Relaxed structures: P-3m1 CaI2(0001) on F-43m GaAs(111)A

3 cells of CaI2(0001) on 4 of GaAs(111)A, with [01-10] along [10-1]; the film is strained by +3.1% and +3.1% in the plane and −2.8% along its normal. The learned potential PET-MAD placed the film on the substrate, for up to three pairs of terminations. DFT then relaxed up to 6 Å on each side of the interface, with the rest of the substrate held and the rest of the film rigid, and the same atoms of each slab alone.

The interface (28 As, 9 Ca, 28 Ga and 18 I atoms), relaxed in r2SCAN+rVV10:
83
Lattice="7.9899 0 0 3.9949 6.9194 0 0 0 56" pbc="T T F"
Ga 7.988 0.003 7.233
As 3.997 2.302 8.098
As 7.989 2.205 8.524
As 5.909 5.815 8.513
As 10.079 5.814 8.519
Ga 3.997 0.145 9.181
Ga 2.13 3.381 9.175
Ga 5.86 3.387 9.18
Ga 4.004 6.919 9.742
As 5.996 3.461 11.709
As 9.984 3.462 11.706
As 7.991 6.913 11.708
As 3.994 6.918 12.044
Ga 1.998 1.153 12.597
Ga 5.992 1.153 12.597
Ga 3.995 4.613 12.597
Ga 7.99 4.613 12.597
As 1.998 1.153 15.044
As 5.992 1.153 15.044
As 3.995 4.613 15.044
As 7.99 4.613 15.044
Ga 3.995 2.307 15.859
Ga 7.99 2.307 15.859
Ga 5.992 5.766 15.859
Ga 9.987 5.766 15.859
As 3.995 2.307 18.305
As 7.99 2.307 18.305
As 5.992 5.766 18.305
As 9.987 5.766 18.305
Ga 0 0 19.121
Ga 3.995 0 19.121
Ga 1.998 3.46 19.121
Ga 5.992 3.46 19.121
As 0 0 21.567
As 3.995 0 21.567
As 1.998 3.46 21.567
As 5.992 3.46 21.567
Ga 1.998 1.153 22.383
Ga 5.992 1.153 22.383
Ga 3.995 4.613 22.383
Ga 7.99 4.613 22.383
As 1.989 1.148 24.824
As 6.003 1.151 24.823
As 3.998 4.62 24.828
As 7.996 4.631 24.839
Ga 3.995 2.302 25.616
Ga 7.99 2.316 25.665
Ga 5.984 5.77 25.701
Ga 10.006 5.776 25.707
As 7.981 2.03 28.134
As 3.986 2.292 28.12
Ga 6.135 3.538 28.234
Ga 9.835 3.559 28.236
As 5.742 5.888 28.192
As 10.273 5.926 28.197
Ga 7.999 6.723 28.276
I 3.946 4.378 31.829
I 7.949 6.7 31.827
I 7.935 2.085 31.889
Ca 5.27 6.686 33.532
Ca 5.275 2.091 33.56
Ca 9.284 4.384 33.553
I 6.612 4.405 35.25
I 2.616 2.068 35.251
I 10.602 6.689 35.251
I 7.94 2.081 38.608
I 3.945 4.387 38.608
I 7.94 6.694 38.608
Ca 5.278 2.08 40.329
Ca 9.273 4.387 40.329
Ca 5.278 6.694 40.329
I 2.614 2.081 42.046
I 6.609 4.388 42.046
I 10.604 6.694 42.046
I 7.942 2.08 45.388
I 3.947 4.386 45.388
I 7.942 6.693 45.388
Ca 5.281 2.077 47.099
Ca 9.276 4.384 47.099
Ca 5.281 6.69 47.099
I 2.618 2.079 48.796
I 6.613 4.386 48.796
I 10.608 6.692 48.796

The strained slab of P-3m1 CaI2(0001) alone (9 Ca and 18 I atoms), relaxed in r2SCAN+rVV10:
27
Lattice="7.9899 0 0 3.9949 6.9194 0 0 0 30.24" pbc="T T F"
I 7.937 2.081 6.655
I 3.941 4.387 6.66
I 7.938 6.69 6.659
Ca 5.275 2.077 8.361
Ca 9.27 4.383 8.367
Ca 5.274 6.692 8.361
I 2.613 2.08 10.074
I 6.604 4.388 10.074
I 10.602 6.693 10.074
I 7.935 2.078 13.397
I 3.941 4.384 13.397
I 7.935 6.691 13.397
Ca 5.274 2.077 15.117
Ca 9.269 4.384 15.117
Ca 5.274 6.69 15.117
I 2.61 2.078 16.835
I 6.605 4.384 16.835
I 10.6 6.691 16.835
I 7.938 2.077 20.177
I 3.943 4.383 20.177
I 7.938 6.69 20.177
Ca 5.276 2.074 21.887
Ca 9.271 4.38 21.887
Ca 5.276 6.687 21.887
I 2.614 2.076 23.585
I 6.609 4.383 23.585
I 10.604 6.689 23.585

The interface (28 As, 9 Ca, 28 Ga and 18 I atoms), relaxed in r2SCAN+rVV10:
83
Lattice="7.9899 0 0 3.9949 6.9194 0 0 0 56" pbc="T T F"
As 4.051 2.331 7.363
As 7.944 2.33 7.365
As 5.997 5.704 7.36
Ga 5.997 3.459 8.44
Ga 0.418 0.232 8.461
Ga 3.59 0.231 8.459
Ga 2.004 2.982 8.459
As 5.994 3.458 10.894
As 9.989 3.481 10.868
As 8.008 6.909 10.871
As 11.969 6.908 10.871
Ga 1.998 1.155 11.696
Ga 5.993 1.17 11.692
Ga 4.011 4.605 11.693
Ga 7.975 4.605 11.692
As 1.998 1.153 14.15
As 5.992 1.153 14.15
As 3.995 4.613 14.15
As 7.99 4.613 14.15
Ga 3.995 2.307 14.965
Ga 7.99 2.307 14.965
Ga 5.992 5.766 14.965
Ga 9.987 5.766 14.965
As 3.995 2.307 17.411
As 7.99 2.307 17.411
As 5.992 5.766 17.411
As 9.987 5.766 17.411
Ga 0 0 18.227
Ga 3.995 0 18.227
Ga 1.998 3.46 18.227
Ga 5.992 3.46 18.227
As 0 0 20.673
As 3.995 0 20.673
As 1.998 3.46 20.673
As 5.992 3.46 20.673
Ga 1.998 1.153 21.489
Ga 5.992 1.153 21.489
Ga 3.995 4.613 21.489
Ga 7.99 4.613 21.489
As 1.998 1.153 23.935
As 5.992 1.153 23.935
As 3.995 4.613 23.935
As 7.99 4.613 23.935
Ga 5.993 5.767 24.403
Ga 4.02 2.295 24.866
Ga 7.967 2.292 24.865
Ga 9.987 5.794 24.865
As 5.996 5.769 26.687
As 4.088 2.285 27.433
As 7.928 2.254 27.438
As 9.978 5.866 27.433
Ga 2.007 3.47 27.64
Ga 6.036 3.826 28.156
Ga 4.302 6.724 28.155
Ga 7.659 6.769 28.152
As 6.001 5.775 29.849
I 8.493 1.506 31.769
I 4.451 3.165 31.773
I 9.033 5.761 31.774
Ca 5.994 5.783 32.941
Ca 5.995 1.172 33.639
Ca 9.989 3.478 33.697
I 3.235 0.971 35.096
I 7.2 3.662 35.096
I 3.553 5.802 35.097
I 5.994 1.181 38.508
I 9.989 3.487 38.508
I 5.994 5.794 38.508
Ca 3.332 1.181 40.228
Ca 7.327 3.487 40.228
Ca 11.322 5.793 40.228
I 8.659 1.181 41.946
I 4.664 3.488 41.946
I 8.659 5.794 41.946
I 5.996 1.18 45.288
I 9.991 3.486 45.288
I 5.996 5.793 45.288
Ca 3.335 1.177 46.998
Ca 7.33 3.484 46.998
Ca 11.325 5.79 46.998
I 8.663 1.179 48.696
I 4.668 3.486 48.696
I 8.663 5.792 48.696
